Relaxed crystal structures

Y2Ni3Ir (R-3m), relaxed in PBEsol:
{"group": "R-3m", "cell": {"a": 5.015, "c": 12.746}, "sites": [["Y", "6c", 0, 0, 0.3764], ["Ni", "9d", 0.5, 0, 0.5], ["Ir", "3a", 0, 0, 0]]}
